Relaxed surfaces of GaTaTi2O8 (P2/c)

Miller indices refer to the conventional cell with roughly a = 9.1 Å, b = 5.5 Å, c = 4.9 Å, beta = 90.3°. A slab's termination, or an adsorbate's site, needn't be the most stable one. Unless it was free, the lattice is the bulk crystal's, which may come from another functional.

A (010) slab (4 Ga, 32 O, 4 Ta and 8 Ti atoms), relaxed in r2SCAN:
48
Lattice="4.9361 0 0 -0.0556 9.17 0 0 0 24.7031" pbc="T T F"
O 4.849 3.476 7.417
O 2.5 5.694 7.417
O 2.701 1.089 7.472
O 4.648 8.081 7.472
Ga 1.234 0 7.989
Ta 1.206 4.585 8.194
Ti 3.715 2.133 8.496
Ti 3.634 7.037 8.496
O 0.373 1.261 9.002
O 2.04 7.909 9.002
O 2.268 3.316 9.058
O 0.144 5.854 9.058
O 2.891 1.241 10.204
O 4.699 3.421 10.167
O 2.65 5.749 10.167
O 4.457 7.929 10.204
Ti 1.291 2.116 10.579
Ti 1.122 7.054 10.579
Ta 3.674 4.585 11.271
Ga 3.702 0 11.442
O 0.411 1.056 11.724
O 2.002 8.114 11.724
O 2.086 3.52 11.76
O 0.327 5.65 11.76
O 4.554 3.52 12.943
O 2.795 5.65 12.943
O 2.879 1.056 12.979
O 4.47 8.114 12.979
Ga 1.234 0 13.261
Ta 1.206 4.585 13.432
Ti 3.759 2.116 14.124
Ti 3.59 7.054 14.124
O 0.423 1.241 14.499
O 2.231 3.421 14.536
O 0.182 5.749 14.536
O 1.989 7.929 14.499
O 4.736 3.316 15.645
O 2.612 5.854 15.645
O 2.841 1.261 15.701
O 4.508 7.909 15.701
Ti 1.246 2.133 16.207
Ti 1.166 7.037 16.207
Ta 3.674 4.585 16.509
Ga 3.702 0 16.714
O 0.233 1.089 17.231
O 2.18 8.081 17.231
O 2.381 3.476 17.286
O 0.032 5.694 17.286

A (211) slab (8 Ga, 64 O, 8 Ta and 16 Ti atoms), relaxed in r2SCAN:
96
Lattice="7.4255 0 0 -0.9 11.7418 0 0 0 26.9006" pbc="T T F"
O 6.011 9.191 7.35
O 2.603 6.027 7.948
O 0.33 2.138 8.202
O -0.06 5.062 8.348
O 3.577 8.384 8.341
O 3.169 11.225 8.493
O 0.882 8.116 8.837
Ga 6.542 3.49 8.904
Ti 4.09 6.535 8.878
O 0.487 10.7 8.852
O 5.137 2.202 8.956
O 4.697 4.744 8.994
Ta 6.517 9.171 8.992
Ta 2.311 9.553 8.952
Ti 1.198 6.019 9.093
Ti 1.108 0.913 9.19
Ti 5.261 0.412 9.548
Ga 3.605 3.339 9.611
O 5.758 7.455 9.728
O 2.644 1.677 9.799
O 1.957 4.314 10.008
O 5.188 10.324 9.975
O 7.153 0.885 10.393
O 3.031 6.691 10.38
O 6.79 3.704 10.818
O 2.57 9.566 10.778
O 0.444 6.133 11.031
O 4.552 0.293 11.19
O -0.095 8.947 11.337
O 4.091 3.082 11.437
Ti 1.083 4.183 11.643
Ta 6.515 7.248 11.698
Ga 3.093 1.431 11.834
Ti 4.385 10.251 11.834
O 5.139 5.753 11.908
O 0.948 11.646 11.855
O 4.678 8.317 12.041
O 1.42 2.459 12.104
Ti 5.557 3.844 12.226
Ta 3.358 6.878 12.249
Ga 0.151 0.952 12.281
Ti 1.267 9.918 12.327
O 2.506 5.134 12.707
O 5.755 11.004 12.702
O 6.097 2.033 12.927
O 1.908 7.882 12.878
O 3.041 10.305 13.176
O -0.197 4.451 13.283
O 6.722 7.291 13.618
O 3.485 1.437 13.724
O 4.617 3.86 14.023
O 0.428 9.709 13.974
O 0.77 0.738 14.198
O 4.02 6.608 14.194
Ti 5.258 1.824 14.574
Ga 6.375 10.79 14.62
Ta 3.168 4.864 14.652
Ti 0.969 7.897 14.674
O 5.106 9.283 14.796
O 1.847 3.425 14.859
O 5.577 0.095 15.046
O 1.386 5.989 14.993
Ti 2.14 1.491 15.066
Ga 3.433 10.311 15.067
Ta 0.011 4.494 15.202
Ti 5.443 7.558 15.257
O 2.435 8.66 15.464
O 6.62 2.795 15.564
O 1.974 11.449 15.711
O 6.082 5.609 15.869
O 3.956 2.176 16.122
O -0.265 8.038 16.083
O 3.494 5.051 16.521
O -0.627 10.857 16.508
O 1.338 1.418 16.926
O 4.569 7.427 16.893
O 3.881 10.065 17.101
O 0.767 4.287 17.173
Ga 2.921 8.402 17.29
Ti 1.264 11.33 17.352
Ti 5.417 10.829 17.711
Ti 5.327 5.723 17.808
Ta 4.215 2.189 17.949
Ta 0.009 2.57 17.909
O 1.828 6.998 17.907
O 1.388 9.54 17.945
O 6.038 1.042 18.049
Ti 2.436 5.207 18.023
Ga -0.016 8.252 17.997
O 5.644 3.626 18.064
O 3.356 0.517 18.408
O 2.949 3.358 18.56
O 6.585 6.68 18.553
O 6.196 9.603 18.699
O 3.923 5.714 18.953
O 0.514 2.551 19.551

A (11-1) slab (6 Ga, 48 O, 6 Ta and 12 Ti atoms), relaxed in r2SCAN:
72
Lattice="7.4255 0 0 -3.3182 9.8992 0 0 0 25.854" pbc="T T F"
O 2.939 1.897 7.493
O 0.231 2.617 8.136
O 3.263 4.655 8.151
Ga 4.235 1.04 8.413
Ti 2.027 3.195 8.377
O 2.251 7.036 8.514
O 2.367 9.863 8.692
O 0.543 4.922 8.823
O -0.584 7.75 9.038
Ti -0.913 3.555 9.157
O 4.953 2.521 9.319
Ta 3.782 6.037 9.317
Ta 0.776 6.618 9.575
O 5.485 5.203 9.746
O 4.315 7.997 9.821
O 3.235 0.374 9.86
O 2.276 2.797 10.149
Ti -1.408 9.075 10.176
Ti 3.017 9.421 10.266
O 0.57 0.523 10.487
O 2.686 5.629 10.718
O -0.404 3.335 10.902
O 1.576 8.098 10.905
Ga 3.966 2.042 10.968
O 5.45 0.869 11.464
Ga 1.048 2.177 11.511
O 0.065 6.084 11.454
O 4.386 3.712 11.845
Ti -1.347 4.76 11.866
O -1.059 8.454 11.885
O 2.696 1.372 12.323
O 4.818 6.182 12.351
O 3.617 8.917 12.53
Ti 3.08 4.859 12.609
Ta 0.861 7.59 12.622
O 1.639 3.805 12.721
O 0.087 1.751 13.133
Ti 6.071 0.698 13.245
Ta -2.453 7.866 13.232
O 2.216 6.539 13.324
O -0.97 4.185 13.531
O 1.016 9.274 13.503
Ti 3.073 0.797 13.988
O 4.766 1.845 14.009
O -0.533 7.002 13.969
Ga 0.678 3.38 14.343
O 3.702 4.688 14.39
O -1.657 9.372 14.4
Ga 5.185 3.515 14.886
O 4.257 7.358 14.949
O 2.13 2.222 14.952
O 3.147 9.827 15.136
O 1.156 5.034 15.367
Ti 2.816 6.035 15.588
O -0.55 2.759 15.705
Ti -0.184 6.38 15.678
O -1.508 5.182 15.994
O 1.518 7.459 16.033
O 3.667 0.354 16.108
Ta -2.369 8.838 16.279
O 4.199 3.036 16.535
Ta 2.051 9.419 16.537
Ti 2.639 2.002 16.697
O -1.008 7.706 16.816
O 1.183 0.634 17.031
O 3.466 5.593 17.162
O 3.582 8.42 17.34
Ga 4.917 4.516 17.441
Ti -0.301 2.362 17.477
O 5.889 0.902 17.703
O 1.495 2.94 17.718
O -1.213 3.659 18.361

A (21-1) slab (8 Ga, 64 O, 8 Ta and 16 Ti atoms), relaxed in r2SCAN:
96
Lattice="7.4255 0 0 0.8261 11.7939 0 0 0 26.7649" pbc="T T F"
O 5.801 8.064 7.39
O 5.515 5.048 7.921
O 2.769 5.983 8.223
O 6.574 2.721 8.264
O 3.198 8.923 8.262
O 7.01 11.74 8.43
O 3.41 0.453 8.837
O 3.824 3.023 8.8
Ti 2.043 7.712 8.813
Ti 5.375 1.46 8.879
O 7.648 6.351 8.877
Ti 6.31 7.912 8.909
O 0.628 8.975 8.872
Ta 7.098 4.47 8.96
Ta 4.038 4.948 9.056
Ga 4.022 10.39 9.084
Ga 0.781 10.774 9.466
Ti 2.282 1.884 9.55
O 1.347 3.619 9.568
O 5.512 9.592 9.782
O 0.801 0.877 9.91
O 4.804 6.773 9.9
O 2.577 10.362 10.338
O 5.957 4.396 10.406
O 5.561 1.502 10.71
O 2.262 7.47 10.69
O 3.328 5 11.002
O 7.464 10.892 11.192
O 2.837 2.182 11.264
O 6.926 8.099 11.336
Ga 7.256 0.961 11.637
Ti 6.036 9.852 11.62
Ta 4.113 6.86 11.694
Ti 1.951 3.87 11.79
O 0.665 5.361 11.788
O 4.723 11.258 11.831
O 0.239 2.834 11.999
O 4.291 8.73 12.031
Ta 0.923 7.218 12.144
Ti 3.023 10.33 12.11
Ga 4.352 1.337 12.222
Ti 6.351 4.128 12.34
O 1.312 0.126 12.633
O 5.494 5.971 12.622
O 4.894 3.211 12.841
O 1.589 9.124 12.828
O 2.733 6.696 13.129
O 6.013 0.808 13.219
O 2.276 3.83 13.546
O 6.382 9.736 13.635
O 3.395 1.427 13.924
O 7.526 7.308 13.937
O 6.977 4.512 14.132
O 3.62 10.461 14.143
Ti 1.937 0.51 14.425
Ga 3.936 3.301 14.543
Ta 0.766 9.214 14.621
Ti 6.092 6.102 14.655
O 4.824 7.702 14.734
O 0.625 1.804 14.766
O 4.392 5.173 14.934
Ti 6.338 0.768 14.974
O 1.024 11.071 14.977
Ga 1.032 3.677 15.128
Ti 3.078 6.579 15.145
Ta 5.002 9.572 15.071
O 2.188 8.333 15.429
O 5.451 2.456 15.501
O 1.65 5.54 15.572
O 5.787 11.432 15.763
O 2.728 3.136 16.055
O 6.853 8.962 16.075
O 2.331 0.242 16.358
O 6.538 6.07 16.427
O 7.487 3.761 16.855
O 4.31 9.659 16.865
O 3.603 6.84 16.982
O 6.941 1.019 17.197
Ti 6.007 2.754 17.215
Ga 0.908 5.658 17.299
Ga 5.093 6.042 17.681
Ta 5.076 11.484 17.709
Ta 1.19 0.168 17.805
Ti 2.913 3.178 17.886
O 4.879 4.185 17.928
O 1.061 7.457 17.893
Ti 2.805 8.52 17.856
O 1.467 10.081 17.888
O 4.464 1.615 17.965
Ti 7.072 8.72 17.952
O 2.105 4.692 18.335
O 1.715 1.917 18.501
O 5.917 7.509 18.503
O 6.345 10.449 18.542
O 3.6 11.384 18.844
O 3.313 8.368 19.375

A (20-1) slab (8 Ga, 64 O, 8 Ta and 16 Ti atoms), relaxed in r2SCAN:
96
Lattice="5.5474 0 0 0 13.5148 0 0 0 29.5502" pbc="T T F"
O 4.676 9.479 7.32
O 4.037 0.695 8.406
O 3.454 7.216 8.527
Ti 3.835 9.17 8.66
O 0.485 6.973 8.752
O 3.436 4.138 8.97
O 0.584 11.705 9.049
O 3.322 11.167 9.074
Ga 4.502 12.567 9.11
Ta 4.485 5.804 9.165
Ti 3.691 2.234 9.281
O 0.505 4.482 9.264
O 2.038 9.188 9.952
O 2.07 2.189 10.16
Ti 1.789 11.203 10.21
O 4.956 8.991 10.286
Ta 1.063 7.651 10.393
O 4.964 2.183 10.524
Ti 1.667 4.174 10.554
O 2.163 6.093 10.787
Ga 0.884 0.869 10.924
O 4.844 6.354 10.91
O 2.161 12.994 10.878
O 4.904 13.164 10.89
O 3.424 10.953 11.831
O 3.426 4.136 11.878
O 0.653 10.827 11.968
O 0.665 4.011 12.079
Ta 4.518 9.451 12.14
Ti 3.654 12.943 12.236
O 0.666 8.15 12.346
Ga 4.656 2.742 12.382
Ti 3.631 5.879 12.418
O 3.365 8.001 12.489
O 3.396 1.25 12.665
O 0.641 1.414 12.679
O 2.088 5.987 13.551
O 2.117 12.758 13.592
O 4.859 5.826 13.735
Ta 0.949 11.291 13.821
O 4.871 12.613 13.758
Ga 0.873 4.518 13.948
Ti 1.776 7.816 13.908
Ti 1.906 1.31 13.977
O 4.869 9.953 14.035
O 4.903 3.211 14.243
O 2.092 9.815 14.205
O 2.164 3.082 14.375
O 3.384 7.796 15.176
O 3.455 1.063 15.345
O 0.645 7.667 15.308
O 0.678 0.925 15.515
Ti 3.771 3.062 15.642
Ga 4.674 6.36 15.602
Ti 3.642 9.568 15.573
Ta 4.599 13.102 15.73
O 0.689 5.052 15.815
O 0.676 11.78 15.793
O 3.46 4.891 15.999
O 3.43 11.635 15.959
O 4.907 9.464 16.871
O 2.151 9.628 16.886
O 2.182 2.877 17.061
Ti 1.916 4.999 17.132
O 4.881 2.728 17.205
Ga 0.891 8.136 17.169
Ti 1.893 11.449 17.315
Ta 1.029 1.427 17.41
O 4.882 6.867 17.471
O 4.895 0.051 17.582
O 2.121 6.742 17.672
O 2.124 13.439 17.719
O 0.703 4.524 18.641
Ga 4.663 10.009 18.626
O 0.643 11.229 18.66
O 3.386 11.398 18.672
O 3.385 4.785 18.763
Ti 3.88 6.704 18.996
O 0.583 8.695 19.027
Ta 4.485 3.227 19.157
O 0.592 1.887 19.264
Ti 3.758 13.19 19.341
O 3.477 8.689 19.39
O 3.509 1.69 19.598
O 5.042 6.396 20.286
Ti 1.857 8.644 20.269
Ta 1.063 5.074 20.385
Ga 1.045 11.826 20.441
O 4.963 12.688 20.501
O 2.225 13.225 20.476
O 2.112 6.74 20.58
O 5.063 3.905 20.798
Ti 1.713 1.707 20.89
O 2.093 3.662 21.023
O 1.511 10.183 21.144
O 0.872 1.399 22.23

A (210) slab (6 Ga, 48 O, 6 Ta and 12 Ti atoms), relaxed in r2SCAN:
72
Lattice="4.9361 0 0 -0.0556 14.3938 0 0 0 24.7138" pbc="T T F"
O 0.955 0.941 7.079
O 0.91 8.097 7.144
O 1.458 11.844 7.075
O 1.441 4.483 7.159
Ti 1.342 2.777 7.713
Ga 1.028 6.327 7.704
Ti 1.341 9.803 7.738
Ta 1.011 13.514 7.783
O 4.276 5.775 8.212
O 2.993 2.245 8.253
O 2.938 9.476 8.266
O 4.277 13.074 8.354
O 0.444 3.025 9.343
O 0.432 10.215 9.3
O 1.952 6.622 9.35
O 1.966 13.82 9.361
Ti 3.636 5.91 9.81
Ta 3.683 2.145 10.02
Ga 3.704 9.465 9.974
O 4.549 0.504 10.229
O 2.839 4.093 10.198
O 4.48 7.675 10.172
O 2.84 11.306 10.229
Ti 3.611 12.911 10.159
O 2.046 1.741 10.98
O 0.31 5.338 10.966
Ti 1.169 7.345 11.016
O 2.043 8.903 10.955
O 0.337 12.543 11
Ga 1.194 10.758 11.073
Ta 1.239 3.734 11.272
Ti 1.145 14.29 11.354
O 4.53 2.768 11.809
O 2.767 6.335 11.799
O 4.505 9.942 11.788
O 2.794 13.578 11.833
O 0.376 0.176 12.926
O 2.114 3.783 12.915
O 0.35 7.35 12.905
O 2.03 10.934 12.881
Ta 3.642 6.384 13.442
Ti 3.68 10.222 13.36
Ga 3.63 13.754 13.641
Ti 3.711 2.773 13.698
O 4.571 4.78 13.748
O 2.834 8.376 13.734
O 4.488 11.969 13.714
O 2.837 1.215 13.759
O 0.4 2.443 14.541
O 2.042 6.025 14.516
O 0.332 9.614 14.485
O 1.985 13.205 14.485
Ti 1.213 11.601 14.555
Ga 1.177 0.653 14.74
Ta 1.198 7.973 14.693
Ti 1.244 4.208 14.904
O 2.929 3.496 15.363
O 4.436 7.093 15.371
O 2.859 10.691 15.353
O 4.393 14.297 15.414
O 1.942 0.642 16.448
O 0.548 11.438 16.36
O 0.605 4.343 16.502
O 1.888 7.873 16.461
Ta 3.814 10.997 16.93
Ti 3.539 0.315 16.976
Ga 3.853 3.791 17.009
Ti 3.539 7.341 17
O 3.971 2.021 17.57
O 3.44 5.634 17.555
O 3.926 9.177 17.635
O 3.367 12.668 17.639
